Relaxed surfaces of Sr3Th5La8Al16O48 (I-42m)

Miller indices refer to the conventional cell with roughly a = 10.6 Å, c = 15.4 Å. A slab's termination, or an adsorbate's site, needn't be the most stable one. Unless it was free, the lattice is the bulk crystal's, which may come from another functional.

A (100) slab (32 Al, 16 La, 96 O, 6 Sr and 10 Th atoms), relaxed in r2SCAN with the first 64 atoms held:
160
Lattice="10.6369 0 0 0 15.3502 0 0 0 26.2769" pbc="T T F"
La 0 0 11.921
O 2.708 0 11.921
Th 5.318 0 11.921
O 7.928 0 11.921
Al 2.644 1.928 11.927
Al 7.993 1.928 11.916
Sr 0 3.838 11.921
O 2.685 3.832 11.912
O 7.952 3.832 11.93
La 5.318 3.881 11.921
Al 2.657 5.764 11.924
Al 7.98 5.764 11.919
La 0 7.675 11.921
O 2.634 7.675 11.921
Sr 5.318 7.675 11.921
O 8.003 7.675 11.921
Al 2.657 9.586 11.919
Al 7.98 9.586 11.924
Sr 0 11.513 11.921
O 2.685 11.518 11.93
La 5.318 11.469 11.921
O 7.952 11.518 11.912
Al 2.644 13.423 11.916
Al 7.993 13.423 11.927
O 1.203 1.907 13.124
O 6.451 1.88 13.054
O 4.101 5.713 13.138
O 9.434 5.769 13.124
O 1.203 9.582 13.124
O 6.536 9.637 13.138
O 9.434 13.444 13.124
O 4.186 13.471 13.054
O 3.814 1.971 13.426
O 9.104 1.974 13.433
O 6.822 5.689 13.425
O 3.815 9.661 13.425
O 1.533 13.376 13.433
O 6.823 13.379 13.426
O 1.512 5.701 13.455
O 9.125 9.649 13.455
O 5.318 0 14.531
O 0 0 14.555
La 2.64 0.011 14.6
Al 5.313 1.928 14.596
Al 10.635 1.911 14.578
O 0.009 3.843 14.606
Th 2.673 3.834 14.566
O 5.328 3.832 14.555
Th 7.992 3.841 14.595
Al 10.632 5.747 14.565
Al 5.316 5.764 14.583
O 0 7.675 14.63
La 2.679 7.687 14.561
O 5.318 7.675 14.606
La 7.958 7.664 14.561
Al 0.005 9.603 14.565
Al 5.321 9.586 14.583
Th 2.645 11.509 14.595
O 5.309 11.518 14.555
Th 7.963 11.516 14.566
O 10.628 11.507 14.606
Al 0.002 13.439 14.578
Al 5.324 13.423 14.596
La 7.997 15.339 14.6
O 9.432 13.35 7.952
O 6.781 13.337 8.244
O 3.572 1.992 8.263
O 9.075 2.06 8.253
O 1.751 5.652 8.308
O 6.988 5.674 8.272
O 3.589 9.694 8.291
O 9.019 9.669 8.254
O 1.79 13.336 8.258
La 8.054 15.317 8.762
Al 5.328 1.818 8.946
Th 8.271 11.756 8.919
Th 7.791 3.691 9.106
O 5.292 7.684 9.132
Al 0.139 13.528 9.137
La 2.663 0.01 9.201
O 0.11 0.104 9.229
O 0.141 3.823 9.23
O 0.031 7.655 9.19
La 2.67 7.664 9.198
La 7.979 7.696 9.19
Th 2.737 3.811 9.261
O 5.178 3.985 9.269
O 0.139 11.392 9.265
Th 2.598 11.514 9.261
O 5.174 11.518 9.288
Al 10.489 1.969 9.392
Al 0.213 5.702 9.366
Al 5.507 5.829 9.356
Al 10.463 9.55 9.377
Al 5.119 9.608 9.36
Al 5.453 13.379 9.407
O 5.215 15.26 9.399
O 9.166 5.728 10.243
O 1.544 1.961 10.337
O 3.82 5.792 10.346
O 1.501 9.542 10.328
O 6.779 9.611 10.253
O 6.828 1.994 10.437
O 3.797 13.368 10.354
O 9.136 13.421 10.439
O 6.504 5.758 10.838
O 4.122 9.603 10.846
O 1.175 13.486 10.775
O 4.197 1.884 10.863
O 9.507 1.888 10.875
O 1.176 5.797 10.867
O 9.473 9.509 10.86
O 6.398 13.451 10.934
O 1.518 1.993 15.618
O 6.86 2.022 15.589
O 3.783 5.736 15.623
O 9.145 5.716 15.642
O 1.506 9.649 15.625
O 6.849 9.589 15.612
O 3.76 13.358 15.59
O 9.154 13.35 15.707
O 9.449 2.016 16.148
O 6.511 13.429 16.129
O 4.121 1.916 16.15
O 1.16 5.799 16.224
O 6.551 5.765 16.168
O 9.517 9.501 16.192
O 4.087 9.59 16.168
O 1.184 13.367 16.179
O 8.061 11.373 17.043
O 2.643 0.011 17.148
O 8.009 0.066 17.087
Al 2.49 1.901 17.128
Al 7.781 1.926 17.142
O 2.643 3.875 17.104
Al 2.464 9.614 17.145
O 8.033 3.866 17.241
Al 8.176 5.741 17.154
Al 2.868 5.756 17.16
O 2.549 7.701 17.223
O 8.082 7.656 17.219
Al 7.759 9.551 17.15
O 2.587 11.491 17.212
Al 2.836 13.448 17.152
Al 8.086 13.496 17.221
Th 0.001 7.661 17.258
La 10.573 11.509 17.274
Sr -0.001 0.053 17.364
La 0.046 3.783 17.368
La 5.306 7.674 17.369
La 5.334 15.332 17.448
Sr 5.321 3.841 17.452
Sr 5.352 11.531 17.506
O 9.677 5.867 18.228
O 0.936 9.526 18.192
O 6.41 1.828 18.271
O 1.121 2.017 18.27
O 4.216 5.882 18.293
O 6.404 9.452 18.286
O 4.192 13.525 18.282

A (100) slab (32 Al, 16 La, 96 O, 6 Sr and 10 Th atoms), relaxed in r2SCAN with the first 64 atoms held:
160
Lattice="10.6369 0 0 0 15.3502 0 0 0 25.9903" pbc="T T F"
La 0 0 11.635
O 2.708 0 11.635
Th 5.318 0 11.635
O 7.928 0 11.635
Al 2.644 1.928 11.64
Al 7.993 1.928 11.629
Sr 0 3.838 11.635
O 2.685 3.832 11.626
O 7.952 3.832 11.644
La 5.318 3.881 11.635
Al 2.657 5.764 11.637
Al 7.98 5.764 11.632
La 0 7.675 11.635
O 2.634 7.675 11.635
Sr 5.318 7.675 11.635
O 8.003 7.675 11.635
Al 2.657 9.586 11.632
Al 7.98 9.586 11.637
Sr 0 11.513 11.635
O 2.685 11.518 11.644
La 5.318 11.469 11.635
O 7.952 11.518 11.626
Al 2.644 13.423 11.629
Al 7.993 13.423 11.64
O 1.203 1.907 12.837
O 6.451 1.88 12.767
O 9.434 5.769 12.837
O 1.203 9.582 12.837
O 9.434 13.444 12.837
O 4.186 13.471 12.767
O 4.101 5.713 12.852
O 6.536 9.637 12.852
O 3.814 1.971 13.139
O 9.104 1.974 13.146
O 6.822 5.689 13.138
O 3.815 9.661 13.138
O 1.533 13.376 13.146
O 6.823 13.379 13.139
O 1.512 5.701 13.168
O 9.125 9.649 13.168
O 5.318 0 14.245
O 0 0 14.268
La 2.64 0.011 14.313
Al 5.313 1.928 14.309
Al 10.635 1.911 14.291
O 0.009 3.843 14.32
Th 2.673 3.834 14.28
O 5.328 3.832 14.268
Th 7.992 3.841 14.308
Al 10.632 5.747 14.279
Al 5.316 5.764 14.296
O 0 7.675 14.343
La 2.679 7.687 14.274
O 5.318 7.675 14.319
La 7.958 7.664 14.274
Al 0.005 9.603 14.279
Al 5.321 9.586 14.296
Th 2.645 11.509 14.308
O 5.309 11.518 14.268
Th 7.963 11.516 14.28
O 10.628 11.507 14.32
Al 0.002 13.439 14.291
Al 5.324 13.423 14.309
La 7.997 15.339 14.313
O 3.569 2.017 7.967
O 9.052 2.033 7.991
O 1.732 5.666 8.022
O 6.971 5.657 7.977
O 3.666 9.694 7.977
O 8.905 9.684 8.022
O 1.585 13.317 7.991
O 7.068 13.333 7.967
Al 5.288 1.92 8.719
Al 5.349 13.43 8.719
La 7.879 0.104 8.78
Th 7.831 3.718 8.821
Th 2.806 11.633 8.821
La 2.758 15.246 8.78
O 0 0 8.938
O 0.112 3.818 8.934
La 8.003 7.649 8.9
O 0 7.675 8.9
La 2.634 7.701 8.9
O 5.318 7.675 8.856
O 10.525 11.532 8.934
Th 2.697 3.796 8.976
O 5.167 3.966 9.01
O 5.47 11.384 9.01
Th 7.939 11.554 8.976
Al 10.484 1.915 9.097
Al 0.21 5.707 9.074
Al 5.493 5.816 9.076
Al 5.144 9.534 9.076
Al 10.427 9.643 9.074
Al 0.153 13.435 9.097
O 5.318 0 9.179
O 1.518 1.932 10.025
O 9.166 5.722 9.955
O 3.809 5.806 10.044
O 6.828 9.544 10.044
O 1.471 9.629 9.955
O 9.119 13.418 10.025
O 6.855 2.019 10.173
O 3.782 13.332 10.173
O 6.509 5.754 10.546
O 4.128 9.596 10.546
O 4.201 1.921 10.569
O 9.497 1.868 10.584
O 1.168 5.8 10.581
O 9.469 9.55 10.581
O 6.436 13.429 10.569
O 1.14 13.483 10.584
O 1.514 2 15.335
O 6.861 1.992 15.313
O 3.783 5.732 15.331
O 9.137 5.714 15.345
O 1.5 9.636 15.345
O 6.854 9.618 15.331
O 3.776 13.358 15.313
O 9.123 13.351 15.335
O 4.119 1.919 15.861
O 9.432 1.971 15.876
O 1.154 5.799 15.932
O 6.55 5.763 15.877
O 4.087 9.587 15.877
O 9.483 9.551 15.932
O 1.205 13.379 15.876
O 6.518 13.431 15.861
Al 2.482 1.903 16.846
O 2.645 3.878 16.817
O 7.992 11.473 16.817
Al 8.155 13.447 16.846
O 2.655 0.016 16.878
Al 7.789 1.897 16.865
O 8.035 3.861 16.939
Al 8.177 5.743 16.863
Al 2.871 5.76 16.871
O 2.561 7.689 16.924
O 8.075 7.661 16.924
Al 2.46 9.607 16.863
Al 7.766 9.591 16.871
O 2.602 11.489 16.939
Al 2.848 13.454 16.865
O 7.982 15.334 16.878
Th 0 7.675 16.977
La 5.318 0 17.121
La 0.045 3.778 17.083
La 5.318 7.675 17.086
La 10.592 11.572 17.083
Sr 0 0 17.158
Sr 5.328 3.84 17.167
Sr 5.309 11.51 17.167
O 9.676 5.868 17.936
O 0.961 9.483 17.936
O 6.417 1.82 17.99
O 1.126 2.03 17.999
O 4.228 5.881 18.001
O 6.409 9.469 18.001
O 9.511 13.32 17.999
O 4.22 13.53 17.99

A (001) slab (32 Al, 16 La, 96 O, 6 Sr and 10 Th atoms), relaxed in r2SCAN with the first 64 atoms held:
160
Lattice="10.6369 0 0 0 10.6369 0 0 0 30.9902" pbc="T T F"
O 1.505 1.505 13.535
O 6.852 1.512 13.533
O 3.815 3.815 13.52
O 9.125 3.785 13.533
O 6.536 4.101 13.545
O 4.101 6.536 13.545
O 6.822 6.822 13.52
O 1.512 6.852 13.533
O 3.785 9.125 13.533
O 9.132 9.132 13.535
Al 2.675 0.005 13.579
O 9.505 1.132 13.627
O 4.116 1.203 13.6
Al 0.005 2.675 13.579
Al 5.321 2.657 13.596
O 1.203 4.116 13.6
Al 2.657 5.321 13.596
Al 7.98 5.316 13.596
O 9.434 6.521 13.6
Al 5.316 7.98 13.596
Al 10.632 7.962 13.579
O 6.521 9.434 13.6
O 1.132 9.505 13.627
Al 7.962 10.632 13.579
Th 0 0 15.507
O 2.61 0 15.507
La 5.318 0 15.507
O 8.027 0 15.507
O 0 2.61 15.507
O 5.318 2.634 15.507
La 2.679 2.679 15.495
La 7.958 2.679 15.518
La 0 5.318 15.507
O 2.634 5.318 15.507
Sr 5.318 5.318 15.507
O 8.003 5.318 15.507
O 0 8.027 15.507
La 2.679 7.958 15.518
O 5.318 8.003 15.507
La 7.958 7.958 15.495
Al 7.962 0.005 17.434
O 1.132 1.132 17.386
O 6.521 1.203 17.413
Al 5.316 2.657 17.417
Al 10.632 2.675 17.434
O 9.434 4.116 17.413
Al 2.657 5.316 17.417
Al 7.98 5.321 17.417
O 1.203 6.521 17.413
Al 0.005 7.962 17.434
Al 5.321 7.98 17.417
O 4.116 9.434 17.413
O 9.505 9.505 17.386
Al 2.675 10.632 17.434
O 3.785 1.512 17.481
O 9.132 1.505 17.478
O 1.512 3.785 17.481
O 6.822 3.815 17.493
O 4.101 4.101 17.468
O 6.536 6.536 17.468
O 3.815 6.822 17.493
O 9.125 6.852 17.481
O 1.505 9.132 17.478
O 6.852 9.125 17.481
O 2.62 0.046 7.832
O 7.902 0.176 7.846
La 2.487 2.487 7.807
O 0.046 2.62 7.832
O 0.176 7.902 7.846
Sr 10.462 10.462 7.769
La 7.976 2.636 7.938
O 5.449 2.98 7.889
O 7.806 5.125 7.901
O 2.98 5.449 7.889
Th 5.355 5.355 7.934
La 10.322 5.581 7.882
O 5.125 7.806 7.901
La 2.636 7.976 7.938
La 5.581 10.322 7.882
Al 2.664 0.012 9.703
O 6.475 1.199 9.731
Al 0.012 2.664 9.703
Al 5.316 2.665 9.749
O 9.464 4.128 9.717
Al 2.665 5.316 9.749
O 1.199 6.475 9.731
Al 10.609 7.98 9.725
O 4.128 9.464 9.717
Al 7.98 10.609 9.725
O 1.191 1.191 9.816
O 3.76 1.605 9.762
O 1.605 3.76 9.762
O 4.239 4.239 9.832
Al 7.964 5.321 9.787
O 6.412 6.412 9.831
O 9.145 6.782 9.833
Al 5.321 7.964 9.787
O 6.782 9.145 9.833
O 9.456 9.456 9.846
O 9.112 1.526 9.861
O 1.526 9.112 9.861
O 6.876 3.768 9.978
O 3.768 6.876 9.978
La 0.01 0.01 11.615
Th 7.982 7.982 11.589
O 8.006 0.025 11.679
O 10.635 2.646 11.673
Th 2.664 2.664 11.659
O 5.264 2.65 11.687
Th 7.976 2.651 11.686
O 2.65 5.264 11.687
Sr 10.635 5.321 11.663
O 7.974 5.354 11.691
O 0.025 8.006 11.679
Th 2.651 7.976 11.686
O 5.354 7.974 11.691
O 2.646 10.635 11.673
Sr 5.321 10.635 11.663
La 5.313 5.313 11.762
O 2.614 0.026 19.282
O 0.026 2.614 19.282
O 5.326 2.676 19.284
O 2.676 5.326 19.284
O 7.981 5.449 19.342
Th 7.945 7.945 19.319
O 5.449 7.981 19.342
O 10.47 8.005 19.338
O 8.005 10.47 19.338
Sr 5.295 0.024 19.408
Sr 0.024 5.295 19.408
La 5.291 5.291 19.392
La 0.019 0.019 19.461
Th 2.676 2.676 19.495
Th 7.97 2.667 19.492
Th 2.667 7.97 19.492
Al 2.678 0.025 21.124
O 9.305 1.322 21.084
O 1.351 1.351 21.137
O 3.962 1.364 21.15
O 6.707 1.393 21.096
Al 5.306 2.639 21.12
Al 0.025 2.678 21.124
O 9.26 3.914 21.096
O 1.364 3.962 21.15
O 3.972 3.972 21.102
O 6.651 3.993 21.084
Al 2.639 5.306 21.12
O 1.393 6.707 21.096
O 3.993 6.651 21.084
O 1.322 9.305 21.084
O 3.914 9.26 21.096
Al 7.953 0.059 21.171
Al 8.007 5.246 21.175
Al 0.059 7.953 21.171
Al 5.246 8.007 21.175
O 6.737 6.737 21.355
O 9.225 9.225 21.408
O 9.268 6.684 21.474
O 6.684 9.268 21.474
La 7.972 7.972 22.951

A (110) slab (32 Al, 16 La, 96 O, 6 Sr and 10 Th atoms), relaxed in r2SCAN with the first 60 atoms held:
160
Lattice="10.7461 0 0 -0.2173 10.7439 0 0 0 30.6843" pbc="T T F"
Th 0 0 13.215
O 2.897 0.14 13.215
O 8.283 0.172 13.215
O 5.194 2.463 13.215
O 10.524 2.459 13.215
La 2.66 2.698 13.215
La 7.974 2.717 13.215
Th -0.097 5.389 13.215
Sr 5.264 5.372 13.215
O 2.658 5.516 13.215
O 8.172 5.501 13.215
O 10.447 7.844 13.215
La 2.555 8.027 13.215
O 5.068 7.975 13.215
La 7.885 8.03 13.215
Th 5.139 10.732 13.215
O 1.212 4.057 14.822
O 1.125 9.428 14.816
O 6.497 9.451 14.822
O 6.666 3.999 14.936
Al 2.703 0.004 15.102
Al 8.048 0.001 15.11
O 1.292 1.318 15.06
O 6.701 1.348 15.07
Al 5.313 2.691 15.098
Al 10.69 2.697 15.11
O 3.936 4.016 15.113
O 9.317 4.017 15.07
Al 2.581 5.364 15.095
Al 7.945 5.378 15.098
O 1.221 6.736 15.083
O 6.593 6.728 15.113
Al 10.579 8.041 15.102
Al 5.218 8.055 15.095
O 3.819 9.387 15.083
O 9.237 9.426 15.06
O 3.994 1.352 15.275
O 9.338 1.38 15.343
O 9.258 6.724 15.275
O 3.846 6.762 15.341
La 5.256 5.38 16.948
Sr 5.373 0 16.975
La 10.738 0.008 17.003
La 2.632 2.686 16.975
Th 8.008 2.683 16.955
O 0.08 2.806 16.975
O 5.549 2.842 16.991
O 7.799 5.138 16.991
O 2.461 5.235 16.975
Sr -0.109 5.372 16.975
Th 2.526 8.055 16.996
La 7.897 8.058 16.975
O 0.067 8.214 16.96
O 5.344 8.178 16.975
O 2.318 10.51 16.96
O 7.725 10.607 16.975
O 9.327 1.39 18.609
O 3.857 6.752 18.608
O 3.994 1.352 18.676
O 9.258 6.724 18.676
O 8.959 1.752 8.058
La 10.369 0.37 9.112
O 5.507 2.815 9.4
Th 7.842 2.846 9.431
La 2.668 2.891 9.449
O 7.826 5.181 9.4
Sr -0.099 5.41 9.397
La 5.125 5.508 9.425
La 7.692 8.018 9.449
O 0.164 8.174 9.445
O 2.359 10.415 9.445
Sr 5.118 10.734 9.397
O 0.347 2.79 9.481
O 2.464 5.29 9.472
Th 2.408 8.171 9.515
O 5.29 8.174 9.472
O 7.747 10.34 9.481
O 9.222 1.494 11
O 3.855 1.471 11.116
O 3.727 6.879 11.144
O 9.136 6.86 11.116
Al 2.656 0.024 11.289
Al -0.03 2.701 11.293
Al 5.293 2.697 11.298
O 4.007 4.113 11.294
Al 2.554 5.394 11.345
Al 7.94 5.398 11.298
O 6.497 6.654 11.294
Al 5.188 8.081 11.345
Al 10.559 8.088 11.289
Al 7.828 10.719 11.293
O 1.168 1.189 11.441
O 6.582 1.226 11.36
O 9.436 4.139 11.36
O 1.081 6.618 11.401
O 3.934 9.53 11.401
O 9.364 9.552 11.441
O 6.743 3.923 11.516
O 1.245 9.311 11.644
O 1.304 3.98 11.652
O 6.576 9.36 11.652
Al 2.665 0.005 18.849
O 1.331 1.384 18.775
O 6.765 1.438 18.785
Al 5.323 2.676 18.849
O 3.939 4.023 18.838
O 9.228 3.951 18.785
Al 2.555 5.377 18.849
Al 7.961 5.368 18.849
O 6.586 6.724 18.838
O 1.244 6.77 18.838
Al 5.205 8.081 18.849
Al 10.577 8.079 18.849
O 3.785 9.363 18.838
O 9.173 9.385 18.775
Al 8.038 0.003 18.863
Al 10.688 2.707 18.863
O 1.149 9.405 18.964
O 1.195 4.1 19.126
O 6.563 4.099 19.116
O 6.453 9.466 19.126
O 2.804 0.121 20.701
O 8.139 0.151 20.738
O 5.253 2.481 20.7
O 10.542 2.604 20.738
O 8.155 5.442 20.7
O 2.789 5.526 20.679
O 5.06 7.844 20.679
O 10.465 7.938 20.701
La 2.645 2.666 20.806
La 8.01 2.681 20.796
La 7.916 8.046 20.806
Sr -0.213 10.74 20.797
Th -0.104 5.444 20.903
Th 5.273 5.364 20.893
La 2.467 8.113 20.857
Th 5.084 10.738 20.903
O 4.02 4.043 22.443
O 6.652 4.013 22.421
O 1.326 4.129 22.403
O 6.568 6.643 22.443
O 1.181 6.691 22.437
O 6.427 9.335 22.403
O 3.863 9.428 22.437
Al 2.602 0.051 22.546
Al 5.313 2.638 22.537
Al 0.108 2.808 22.525
Al 2.636 5.437 22.507
Al 7.998 5.378 22.537
Al 5.147 7.999 22.507
Al 10.53 8.142 22.546
O 1.153 9.401 22.543
Al 7.724 10.579 22.525
O 4.015 1.313 22.642
O 6.703 1.27 22.558
O 1.277 1.411 22.592
O 9.395 4.016 22.558
O 9.298 6.703 22.642
O 9.144 9.438 22.592
O 3.916 6.693 22.725
